Relaxed structures: P42/nmc ZrO2(101) on I-42d CuAlS2(101)

4 cells of ZrO2(101) on 3 of CuAlS2(101), with [10-1] along [11-1]; the film is strained by +1.6% and +0.3% in the plane and −0.8% along its normal. The learned potential PET-MAD placed the film on the substrate, for up to three pairs of terminations. DFT then relaxed up to 6 Å on each side of the interface, with the rest of the substrate held and the rest of the film rigid, and the same atoms of each slab alone.

The interface (24 Al, 24 Cu, 112 O, 48 S and 56 Zr atoms), relaxed in r2SCAN+rVV10:
264
Lattice="-2.6386 5.8518 0 -13.193 -5.8518 0 0 0 51.84" pbc="T T F"
S -14.845 -1.872 6.587
S -9.568 -1.872 6.587
S -4.291 -1.872 6.587
Cu -13.29 -3.168 7.196
Cu -8.013 -3.168 7.196
Cu -5.374 2.683 7.196
Cu -13.519 -0.597 7.825
Cu -8.242 -0.597 7.825
Cu -2.965 -0.597 7.825
S -11.763 -4.327 8.126
S -9.125 1.525 8.126
S -3.848 1.525 8.126
Al -10.469 -2.465 8.529
Al -7.831 3.387 8.529
Al -2.554 3.387 8.529
S -11.804 -0.74 9.243
S -6.527 -0.74 9.243
S -3.888 5.112 9.243
Al -13.202 -4.789 9.825
Al -10.564 1.062 9.825
Al -5.286 1.062 9.825
S -9.246 -3.051 10.382
S -6.608 2.801 10.382
S -1.331 2.801 10.382
Cu -13.194 -1.281 10.986
Cu -7.917 -1.281 10.986
Cu -5.279 4.571 10.986
S -14.547 0.474 11.581
S -9.27 0.474 11.581
S -3.993 0.474 11.581
Cu -10.554 -3.618 12.17
Cu -7.916 2.234 12.17
Cu -2.639 2.234 12.17
S -11.874 -1.842 12.79
S -6.596 -1.842 12.79
S -3.958 4.01 12.79
Al -10.554 -0.097 13.347
Al -5.277 -0.097 13.347
Al -2.639 5.755 13.347
S -11.839 1.663 13.936
S -6.562 1.664 13.936
S -1.285 1.664 13.936
Al -13.193 -2.428 14.525
Al -7.916 -2.428 14.525
Al -5.277 3.424 14.525
S -14.512 -0.683 15.083
S -9.235 -0.683 15.083
S -3.958 -0.683 15.083
Cu -13.193 1.093 15.702
Cu -7.916 1.093 15.702
Cu -2.639 1.093 15.702
S -11.908 -2.999 16.291
S -9.27 2.853 16.291
S -3.993 2.853 16.291
Cu -10.554 -1.238 16.88
Cu -5.277 -1.238 16.88
Cu -2.639 4.614 16.88
S -11.874 0.538 17.5
S -6.596 0.538 17.5
S -1.319 0.538 17.5
Al -13.193 -3.569 18.058
Al -10.554 2.283 18.058
Al -5.277 2.283 18.058
S -14.477 -1.809 18.646
S -9.2 -1.809 18.646
S -6.562 4.043 18.646
Al -7.917 -0.048 19.229
Al -2.637 -0.047 19.232
Al -13.176 -0.051 19.255
S -11.867 -4.155 19.827
S -9.274 1.647 19.835
S -3.946 1.703 19.762
Cu -2.798 3.59 20.3
Cu -7.941 3.415 20.362
Cu -10.483 -2.406 20.508
S -6.598 -0.651 20.95
S -11.894 -0.618 21.042
S -1.433 -0.537 21.072
Cu -13.232 -4.641 21.639
Cu -5.196 1.065 21.553
Cu -10.397 1.003 21.783
S -6.501 2.867 22.038
S -1.378 3.051 21.995
S -9.136 -3.06 22.328
Al -7.777 -1.29 22.762
Al -13.321 -1.092 22.75
Al -2.875 -1.076 22.763
S -11.999 -5.254 23.502
S -4.006 0.739 23.473
S -8.963 0.423 23.57
Al -2.78 2.606 23.672
Al -7.588 2.181 23.877
Al -10.65 -3.51 23.955
S -6.095 -1.771 24.163
S -11.815 -1.642 24.322
S -4.381 4.022 24.559
O -1.726 2.717 24.988
O -10.263 -3.891 25.642
O -6.978 2.082 25.556
O -10.501 0.398 26.258
O -4.281 -0.518 26.418
O -7.528 -1.937 26.545
O -13.902 -0.969 26.468
O -0.728 0.841 26.518
Zr -11.912 -4.942 26.7
Zr -5.358 -2.217 26.687
Zr -5.178 1.428 26.841
Zr -1.555 2.946 26.848
Zr -8.582 -3.623 26.941
Zr -11.848 -1.1 26.891
Zr -2.194 -0.508 26.887
Zr -8.597 -0.167 26.964
O -3.112 1.519 27.304
O -12.623 -2.997 27.385
O -9.893 -1.767 27.444
O -6.604 0.251 27.499
O -9.013 1.844 27.638
O -5.818 3.282 27.589
O -3.042 4.316 27.641
O -12.521 0.648 27.795
O -12.217 -5.072 28.782
O -5.467 -1.897 28.765
O -2.3 -0.45 28.92
O -8.626 -3.359 28.963
O -8.422 -0.271 29.09
O -4.98 1.276 29.064
O -11.728 -1.51 29.226
O -1.619 2.772 29.152
Zr -2.712 4.865 29.634
Zr -12.857 -3.308 29.7
Zr -9.712 -1.74 29.711
Zr -6.313 -0.247 29.676
Zr -3.028 1.309 29.707
Zr -9.27 2.022 29.749
Zr -6.006 3.482 29.692
Zr -12.594 0.441 29.847
O -7.253 1.901 30.241
O -10.563 0.468 30.339
O -3.998 3.35 30.281
O -13.941 -0.962 30.382
O -10.758 -3.601 30.544
O -7.287 -2.09 30.631
O -4.177 -0.686 30.609
O -0.792 0.78 30.601
O -12.982 -2.97 31.759
O -9.684 -1.507 31.759
O -6.386 -0.044 31.759
O -3.088 1.419 31.759
O -12.462 0.27 32.069
O -9.164 1.733 32.069
O -5.866 3.196 32.069
O -2.568 4.659 32.069
Zr -13.761 -1.255 32.625
Zr -10.462 0.208 32.625
Zr -7.164 1.671 32.625
Zr -3.866 3.133 32.625
Zr -10.793 -3.42 32.667
Zr -7.495 -1.957 32.667
Zr -4.197 -0.494 32.667
Zr -0.898 0.969 32.667
O -12.092 -4.945 33.228
O -8.793 -3.482 33.228
O -5.495 -2.019 33.228
O -2.197 -0.556 33.228
O -11.568 -1.705 33.534
O -8.27 -0.242 33.534
O -4.972 1.221 33.534
O -1.674 2.684 33.534
O -13.836 -1.077 34.694
O -10.537 0.386 34.694
O -7.239 1.849 34.694
O -3.941 3.312 34.694
O -10.677 -3.689 35.003
O -7.379 -2.226 35.003
O -4.08 -0.763 35.003
O -0.782 0.7 35.003
Zr -11.975 -5.215 35.56
Zr -8.677 -3.752 35.56
Zr -5.379 -2.289 35.56
Zr -11.646 -1.528 35.602
Zr -2.08 -0.826 35.56
Zr -8.348 -0.065 35.602
Zr -5.05 1.398 35.602
Zr -1.752 2.861 35.602
O -12.945 -3.052 36.163
O -9.647 -1.589 36.163
O -6.348 -0.127 36.163
O -3.05 1.336 36.163
O -12.422 0.187 36.469
O -9.124 1.65 36.469
O -5.825 3.113 36.469
O -2.527 4.576 36.469
O -12.05 -5.037 37.628
O -8.752 -3.574 37.628
O -5.454 -2.111 37.628
O -2.156 -0.648 37.628
O -11.53 -1.797 37.938
O -8.232 -0.334 37.938
O -4.934 1.129 37.938
O -1.636 2.592 37.938
Zr -12.829 -3.322 38.494
Zr -9.53 -1.859 38.494
Zr -6.232 -0.396 38.494
Zr -12.5 0.365 38.536
Zr -2.934 1.067 38.494
Zr -9.201 1.828 38.536
Zr -5.903 3.291 38.536
Zr -2.605 4.754 38.536
O -13.798 -1.16 39.097
O -10.5 0.303 39.097
O -7.202 1.766 39.097
O -3.904 3.229 39.097
O -10.636 -3.772 39.403
O -7.338 -2.309 39.403
O -4.04 -0.846 39.403
O -0.742 0.617 39.403
O -12.863 -3.126 40.558
O -9.565 -1.663 40.558
O -6.267 -0.2 40.558
O -2.969 1.263 40.558
O -12.396 0.097 40.853
O -9.098 1.56 40.853
O -5.799 3.023 40.853
O -2.501 4.486 40.853
Zr -13.7 -1.434 41.394
Zr -10.401 0.029 41.394
Zr -7.103 1.492 41.394
Zr -3.805 2.955 41.394
Zr -10.767 -3.581 41.481
Zr -7.468 -2.118 41.481
Zr -4.17 -0.655 41.481
Zr -0.872 0.808 41.481
O -12.053 -5.124 42.035
O -8.755 -3.661 42.035
O -5.456 -2.198 42.035
O -2.158 -0.735 42.035
O -11.43 -1.824 42.339
O -8.132 -0.361 42.339
O -4.834 1.102 42.339
O -1.535 2.565 42.339
O -13.66 -1.171 43.433
O -10.362 0.292 43.433
O -7.064 1.755 43.433
O -3.765 3.218 43.433
O -10.637 -3.883 43.724
O -7.339 -2.42 43.724
O -4.041 -0.957 43.724
O -0.743 0.506 43.724
Zr -14.637 0.415 44.262
Zr -11.339 1.878 44.262
Zr -8.04 3.341 44.262
Zr -4.742 4.803 44.262
Zr -11.575 -1.606 44.405
Zr -8.277 -0.143 44.405
Zr -4.979 1.32 44.405
Zr -1.68 2.783 44.405
O -12.859 -3.204 44.983
O -9.561 -1.741 44.983
O -6.263 -0.278 44.983
O -2.964 1.185 44.983
O -12.196 0.16 45.244
O -8.898 1.623 45.244
O -5.6 3.086 45.244
O -2.302 4.549 45.244

The strained slab of P42/nmc ZrO2(101) alone (112 O and 56 Zr atoms), relaxed in r2SCAN+rVV10:
168
Lattice="-2.6386 5.8518 0 -13.193 -5.8518 0 0 0 33.6" pbc="T T F"
O -14.011 -1.053 7.159
O -10.711 0.41 7.161
O -7.41 1.874 7.163
O -4.118 3.337 7.159
O -10.749 -3.554 7.404
O -7.45 -2.092 7.403
O -4.153 -0.629 7.402
O -0.854 0.836 7.404
Zr -12.035 -5.158 7.982
Zr -8.737 -3.695 7.983
Zr -5.439 -2.231 7.983
Zr -2.142 -0.769 7.982
Zr -11.63 -1.331 8.128
Zr -8.333 0.133 8.128
Zr -5.036 1.597 8.126
Zr -1.735 3.058 8.127
O -12.974 -2.891 8.662
O -9.676 -1.429 8.661
O -6.379 0.034 8.662
O -3.082 1.499 8.661
O -12.553 0.298 8.943
O -9.254 1.762 8.943
O -5.956 3.225 8.944
O -2.659 4.686 8.942
O -12.144 -4.926 10.055
O -8.846 -3.463 10.055
O -5.548 -2 10.056
O -2.249 -0.536 10.055
O -11.569 -1.624 10.34
O -8.272 -0.161 10.34
O -4.974 1.303 10.34
O -1.675 2.764 10.339
Zr -12.852 -3.178 10.899
Zr -9.553 -1.716 10.899
Zr -6.255 -0.252 10.899
Zr -2.958 1.211 10.899
Zr -12.556 0.529 10.986
Zr -9.258 1.992 10.987
Zr -5.96 3.455 10.987
Zr -2.662 4.918 10.986
O -13.852 -1.004 11.531
O -10.554 0.459 11.531
O -7.256 1.923 11.531
O -3.958 3.386 11.531
O -10.729 -3.609 11.818
O -7.431 -2.146 11.818
O -4.133 -0.683 11.818
O -0.834 0.78 11.818
O -12.967 -2.976 12.98
O -9.669 -1.513 12.98
O -6.371 -0.05 12.98
O -3.072 1.413 12.98
O -12.447 0.264 13.289
O -9.149 1.727 13.289
O -5.851 3.19 13.289
O -2.552 4.653 13.289
Zr -13.745 -1.261 13.846
Zr -10.447 0.202 13.846
Zr -7.149 1.665 13.846
Zr -3.851 3.127 13.846
Zr -10.778 -3.426 13.888
Zr -7.48 -1.963 13.888
Zr -4.181 -0.5 13.888
Zr -0.883 0.963 13.888
O -12.076 -4.951 14.449
O -8.778 -3.488 14.449
O -5.48 -2.025 14.449
O -2.182 -0.562 14.449
O -11.553 -1.711 14.755
O -8.255 -0.248 14.755
O -4.957 1.215 14.755
O -1.659 2.678 14.755
O -13.82 -1.083 15.915
O -10.522 0.38 15.915
O -7.224 1.843 15.915
O -3.926 3.306 15.915
O -10.662 -3.695 16.224
O -7.364 -2.232 16.224
O -4.065 -0.769 16.224
O -0.767 0.694 16.224
Zr -11.96 -5.221 16.78
Zr -8.662 -3.758 16.78
Zr -5.364 -2.295 16.78
Zr -11.631 -1.534 16.822
Zr -2.065 -0.832 16.78
Zr -8.333 -0.071 16.822
Zr -5.035 1.392 16.822
Zr -1.737 2.855 16.822
O -12.93 -3.058 17.383
O -9.632 -1.595 17.383
O -6.333 -0.132 17.383
O -3.035 1.331 17.383
O -12.407 0.181 17.689
O -9.108 1.644 17.689
O -5.81 3.107 17.689
O -2.512 4.57 17.689
O -12.035 -5.043 18.849
O -8.737 -3.58 18.849
O -5.439 -2.117 18.849
O -2.14 -0.654 18.849
O -11.515 -1.803 19.158
O -8.217 -0.339 19.158
O -4.919 1.123 19.158
O -1.62 2.586 19.158
Zr -12.813 -3.328 19.715
Zr -9.515 -1.865 19.715
Zr -6.217 -0.402 19.715
Zr -2.919 1.061 19.715
Zr -12.485 0.359 19.757
Zr -9.186 1.822 19.757
Zr -5.888 3.285 19.757
Zr -2.59 4.748 19.757
O -13.783 -1.166 20.318
O -10.485 0.297 20.318
O -7.187 1.76 20.318
O -3.888 3.223 20.318
O -10.621 -3.778 20.624
O -7.323 -2.315 20.624
O -4.025 -0.852 20.624
O -0.727 0.611 20.624
O -12.848 -3.132 21.779
O -9.55 -1.669 21.779
O -6.252 -0.206 21.779
O -2.953 1.257 21.779
O -12.381 0.092 22.074
O -9.082 1.555 22.074
O -5.784 3.017 22.074
O -2.486 4.48 22.074
Zr -13.684 -1.44 22.615
Zr -10.386 0.023 22.615
Zr -7.088 1.486 22.615
Zr -3.79 2.949 22.615
Zr -10.752 -3.587 22.702
Zr -7.453 -2.123 22.702
Zr -4.155 -0.66 22.702
Zr -0.857 0.802 22.702
O -12.038 -5.13 23.255
O -8.739 -3.667 23.255
O -5.441 -2.204 23.255
O -2.143 -0.741 23.255
O -11.415 -1.83 23.559
O -8.117 -0.367 23.559
O -4.818 1.096 23.559
O -1.52 2.559 23.559
O -13.645 -1.177 24.654
O -10.347 0.286 24.654
O -7.048 1.749 24.654
O -3.75 3.212 24.654
O -10.622 -3.888 24.945
O -7.324 -2.425 24.945
O -4.026 -0.963 24.945
O -0.727 0.501 24.945
Zr -14.622 0.409 25.482
Zr -11.323 1.872 25.482
Zr -8.025 3.335 25.482
Zr -4.727 4.798 25.482
Zr -11.56 -1.611 25.626
Zr -8.262 -0.149 25.626
Zr -4.964 1.315 25.626
Zr -1.665 2.777 25.626
O -12.844 -3.21 26.204
O -9.546 -1.747 26.204
O -6.247 -0.284 26.204
O -2.949 1.179 26.204
O -12.181 0.154 26.465
O -8.883 1.617 26.465
O -5.585 3.08 26.465
O -2.286 4.543 26.465

The interface (24 Al, 24 Cu, 112 O, 48 S and 56 Zr atoms), relaxed in r2SCAN+rVV10:
264
Lattice="-2.6386 5.8518 0 -13.193 -5.8518 0 0 0 53.76" pbc="T T F"
S -11.865 -4.226 7.386
S -9.227 1.626 7.386
S -3.95 1.626 7.386
S -11.886 -0.674 8.318
S -6.609 -0.674 8.318
S -3.97 5.178 8.318
Al -10.968 -2.648 8.544
Al -8.329 3.203 8.544
Al -3.052 3.203 8.544
Al -13.182 -4.879 9.023
Al -10.543 0.973 9.023
Al -5.266 0.973 9.023
S -14.42 -3.061 9.727
S -9.143 -3.061 9.727
S -6.504 2.791 9.727
Cu -13.037 -1.278 10.186
Cu -7.759 -1.278 10.186
Cu -5.121 4.574 10.186
S -14.541 0.417 10.84
S -9.264 0.417 10.84
S -3.987 0.417 10.84
Cu -10.596 -3.644 11.389
Cu -7.958 2.208 11.389
Cu -2.68 2.208 11.389
S -11.861 -1.848 12.066
S -6.584 -1.848 12.066
S -3.945 4.004 12.066
Al -10.554 -0.097 12.614
Al -5.277 -0.097 12.614
Al -2.639 5.755 12.614
S -11.839 1.663 13.203
S -6.562 1.664 13.203
S -1.285 1.664 13.203
Al -13.193 -2.428 13.792
Al -7.916 -2.428 13.792
Al -5.277 3.424 13.792
S -14.512 -0.683 14.349
S -9.235 -0.683 14.349
S -3.958 -0.683 14.349
Cu -13.193 1.093 14.969
Cu -7.916 1.093 14.969
Cu -2.639 1.093 14.969
S -11.908 -2.999 15.558
S -9.27 2.853 15.558
S -3.993 2.853 15.558
Cu -10.554 -1.238 16.147
Cu -5.277 -1.238 16.147
Cu -2.639 4.614 16.147
S -11.874 0.538 16.767
S -6.596 0.538 16.767
S -1.319 0.538 16.767
Al -13.193 -3.569 17.324
Al -10.554 2.283 17.324
Al -5.277 2.283 17.324
S -14.477 -1.809 17.913
S -9.2 -1.809 17.913
S -6.562 4.043 17.913
Al -13.193 -0.048 18.502
Al -7.916 -0.048 18.502
Al -2.639 -0.048 18.502
S -11.874 -4.156 19.06
S -9.235 1.696 19.06
S -3.958 1.696 19.06
Cu -10.554 -2.38 19.68
Cu -7.916 3.472 19.68
Cu -2.639 3.472 19.68
S -11.849 -0.589 20.238
S -6.626 -0.605 20.285
S -4.005 5.209 20.268
Cu -13.194 -4.758 20.829
Cu -5.257 1.142 20.909
Cu -10.547 1.198 20.901
S -14.464 -2.957 21.4
S -9.232 -2.869 21.497
S -6.624 2.92 21.504
Al -13.127 -1.241 21.976
Al -7.937 -1.116 22.057
Al -5.264 4.618 22.051
S -14.351 0.574 22.47
S -3.882 0.555 22.663
S -9.151 0.694 22.666
Al -2.451 2.26 23.221
Al -10.49 -3.545 23.268
Al -7.913 2.496 23.323
S -3.791 4.036 23.687
S -11.851 -1.771 23.765
S -6.655 -1.612 23.876
Cu -0.123 0.148 23.866
Cu -10.821 0.224 24.005
Cu -5.584 0.427 24.13
S -1.344 1.568 24.982
S -12.171 1.588 25.104
S -6.729 2.082 25.141
Cu -8.077 -2.56 25.243
Cu -13.419 -2.314 25.156
Cu -4.644 2.823 25.248
O -14.188 -1.993 26.912
O -4.11 2.219 26.978
O -11.104 -0.743 27.135
O -8.453 -2.319 27.153
O -8.091 0.691 27.242
O -5.105 -1.134 27.267
O -11.749 -4.123 27.418
O -1.75 0.204 27.561
Zr -13.744 -3.847 27.862
Zr -10.436 -2.543 27.937
Zr -7.112 -0.994 27.924
Zr -3.786 0.4 27.886
Zr -7.051 2.557 27.892
Zr -13.377 -0.327 27.989
Zr -10.058 0.848 28.044
Zr -3.587 4.039 28.055
O -12.044 1.297 28.5
O -8.952 2.71 28.516
O -5.576 3.943 28.505
O -15.299 -0.462 28.632
O -5.941 0.959 28.703
O -12.569 -2.068 28.834
O -9.298 -0.761 28.946
O -2.501 2.437 28.857
O -13.55 -4.176 29.94
O -3.726 0.234 29.916
O -10.397 -2.741 30.009
O -6.949 -1.153 29.971
O -13.436 -0.089 30.222
O -6.975 2.772 30.245
O -3.677 4.291 30.229
O -10.162 1.284 30.267
Zr -15.487 -0.054 30.782
Zr -5.937 0.679 30.816
Zr -12.199 1.421 30.811
Zr -8.943 2.906 30.82
Zr -5.664 4.313 30.81
Zr -12.51 -2.316 30.871
Zr -2.606 2.109 30.872
Zr -9.241 -0.802 30.967
O -14.53 -2.197 31.404
O -4.636 2.191 31.393
O -11.227 -0.766 31.467
O -7.917 0.703 31.462
O -11.734 -4.028 31.742
O -8.401 -2.54 31.705
O -5.108 -1.042 31.718
O -1.838 0.398 31.716
O -15.409 -0.242 32.883
O -12.111 1.221 32.883
O -8.813 2.684 32.883
O -5.515 4.147 32.883
O -12.631 -2.019 33.192
O -9.333 -0.556 33.192
O -6.035 0.907 33.192
O -2.737 2.37 33.192
Zr -14.631 -1.956 33.748
Zr -11.333 -0.493 33.748
Zr -8.035 0.97 33.748
Zr -4.737 2.433 33.748
Zr -11.662 -4.18 33.791
Zr -8.364 -2.717 33.791
Zr -5.066 -1.254 33.791
Zr -1.767 0.209 33.791
O -13.662 -4.119 34.351
O -10.364 -2.656 34.351
O -7.065 -1.193 34.351
O -3.767 0.27 34.351
O -13.525 -0.043 34.657
O -10.227 1.419 34.657
O -6.929 2.882 34.657
O -3.631 4.345 34.657
O -14.556 -2.135 35.817
O -11.258 -0.671 35.817
O -7.96 0.791 35.817
O -4.662 2.254 35.817
O -11.778 -3.912 36.126
O -8.48 -2.449 36.126
O -5.182 -0.986 36.126
O -1.883 0.477 36.126
Zr -13.778 -3.849 36.683
Zr -10.48 -2.386 36.683
Zr -7.182 -0.923 36.683
Zr -13.447 -0.221 36.725
Zr -3.883 0.54 36.683
Zr -10.149 1.242 36.725
Zr -6.851 2.705 36.725
Zr -3.553 4.168 36.725
O -15.447 -0.159 37.286
O -12.149 1.304 37.286
O -8.851 2.767 37.286
O -5.552 4.23 37.286
O -12.672 -1.936 37.592
O -9.374 -0.473 37.592
O -6.076 0.99 37.592
O -2.777 2.453 37.592
O -13.703 -4.027 38.752
O -10.405 -2.564 38.752
O -7.106 -1.101 38.752
O -3.808 0.362 38.752
O -13.563 0.048 39.061
O -10.265 1.511 39.061
O -6.967 2.974 39.061
O -3.669 4.437 39.061
Zr -15.563 0.111 39.617
Zr -12.265 1.574 39.617
Zr -8.967 3.037 39.617
Zr -5.669 4.5 39.617
Zr -12.594 -2.113 39.659
Zr -9.296 -0.65 39.659
Zr -5.997 0.812 39.659
Zr -2.699 2.275 39.659
O -14.594 -2.052 40.22
O -11.295 -0.589 40.22
O -7.997 0.874 40.22
O -4.699 2.337 40.22
O -11.819 -3.828 40.526
O -8.52 -2.365 40.526
O -5.222 -0.903 40.526
O -1.924 0.56 40.526
O -15.529 -0.086 41.681
O -12.23 1.377 41.681
O -8.932 2.84 41.681
O -5.634 4.303 41.681
O -12.698 -1.846 41.976
O -9.399 -0.383 41.976
O -6.101 1.08 41.976
O -2.803 2.543 41.976
Zr -14.692 -1.778 42.517
Zr -11.394 -0.315 42.517
Zr -8.096 1.148 42.517
Zr -4.798 2.611 42.517
Zr -11.688 -4.02 42.604
Zr -8.39 -2.557 42.604
Zr -5.092 -1.094 42.604
Zr -1.794 0.369 42.604
O -13.7 -3.94 43.158
O -10.402 -2.477 43.158
O -7.104 -1.014 43.158
O -3.806 0.449 43.158
O -13.664 0.075 43.462
O -10.365 1.538 43.462
O -7.067 3.001 43.462
O -3.769 4.464 43.462
O -14.732 -2.041 44.557
O -11.434 -0.578 44.557
O -8.135 0.885 44.557
O -4.837 2.348 44.557
O -11.818 -3.718 44.847
O -8.52 -2.255 44.847
O -5.221 -0.792 44.847
O -1.923 0.671 44.847
Zr -13.755 -3.626 45.385
Zr -10.457 -2.163 45.385
Zr -7.159 -0.7 45.385
Zr -3.86 0.763 45.385
Zr -13.518 -0.143 45.529
Zr -10.22 1.32 45.529
Zr -6.922 2.783 45.529
Zr -3.624 4.246 45.529
O -15.533 -0.008 46.106
O -12.235 1.455 46.106
O -8.936 2.918 46.106
O -5.638 4.381 46.106
O -12.897 -1.908 46.367
O -9.599 -0.445 46.367
O -6.301 1.017 46.367
O -3.003 2.481 46.367
